Relaxed crystal structures

CrH2 (Fm-3m), no spin, relaxed in PBE:
{"group": "Fm-3m", "cell": {"a": 4.085}, "sites": [["Cr", "4a", 0, 0, 0], ["H", "8c", 0.25, 0.25, 0.25]]}

Be2N (Fm-3m), relaxed in PBE:
{"group": "Fm-3m", "cell": {"a": 4.415}, "sites": [["N", "4a", 0, 0, 0], ["Be", "8c", 0.25, 0.25, 0.25]]}

SiO2 (Fm-3m), relaxed in PBE:
{"group": "Fm-3m", "cell": {"a": 4.581}, "sites": [["Si", "4a", 0, 0, 0], ["O", "8c", 0.25, 0.25, 0.25]]}

CoB2 (Fm-3m), relaxed in PBE:
{"group": "Fm-3m", "cell": {"a": 4.646}, "sites": [["Co", "4a", 0, 0, 0], ["B", "8c", 0.25, 0.25, 0.25]]}
